Relaxed crystal structures

B2SeS (P63mc), relaxed in r2SCAN:
{"group": "P6_3mc", "cell": {"a": 3.162, "c": 14.675}, "sites": [["S", "2a", 0, 0, 0], ["B", "2b", "1/3", "2/3", 0.0557], ["B", "2b", "1/3", "2/3", 0.1707], ["Se", "2b", "1/3", "2/3", 0.7347]]}

B4SeS3 (P3m1), relaxed in r2SCAN:
{"group": "P3m1", "cell": {"a": 3.11, "c": 14.551}, "sites": [["S", "1a", 0, 0, 0], ["B", "1b", "1/3", "2/3", 0.0568], ["B", "1b", "1/3", "2/3", 0.1729], ["Se", "1c", "2/3", "1/3", 0.2383], ["S", "1a", 0, 0, 0.5088], ["B", "1c", "2/3", "1/3", 0.5654], ["B", "1c", "2/3", "1/3", 0.682], ["S", "1b", "1/3", "2/3", 0.7385]]}

B2SeS (P63mc), relaxed in r2SCAN+rVV10:
{"group": "P6_3mc", "cell": {"a": 3.157, "c": 13.95}, "sites": [["S", "2a", 0, 0, 0], ["B", "2b", "1/3", "2/3", 0.0586], ["B", "2b", "1/3", "2/3", 0.1795], ["Se", "2b", "1/3", "2/3", 0.7468]]}

B2SeS (P3m1), relaxed in r2SCAN:
{"group": "P3m1", "cell": {"a": 3.162, "c": 7.409}, "sites": [["S", "1a", 0, 0, 0], ["B", "1b", "1/3", "2/3", 0.1103], ["B", "1b", "1/3", "2/3", 0.3382], ["Se", "1c", "2/3", "1/3", 0.4649]]}

B4SeS3 (R-3m), relaxed in r2SCAN+rVV10:
{"group": "R-3m", "cell": {"a": 6.2, "c": 20.715}, "sites": [["B", "6c", 0, 0, 0.0409], ["B", "18h", 0.4967, 0.5033, 0.0408], ["Se", "6c", 0, 0, 0.2453], ["S", "18h", 0.499, 0.501, 0.2531]]}
